Relaxed crystal structures

CaYGa3O7 (Cmm2), relaxed in r2SCAN:
{"group": "Cmm2", "cell": {"a": 11.045, "b": 11.114, "c": 5.171}, "sites": [["Ca", "4e", 0, 0.1597, 0], ["Y", "4d", 0.34, 0, 0.0342], ["Ga", "4c", 0.25, 0.25, 0.5185], ["Ga", "4d", 0.1468, 0, 0.4797], ["Ga", "4e", 0, 0.3559, 0.5549], ["O", "2a", 0, 0, 0.3177], ["O", "2b", 0, 0.5, 0.7343], ["O", "4d", 0.1522, 0, 0.8262], ["O", "4e", 0, 0.3708, 0.2077], ["O", "8f", 0.1248, 0.2853, 0.734], ["O", "8f", 0.2253, 0.1222, 0.3011]]}
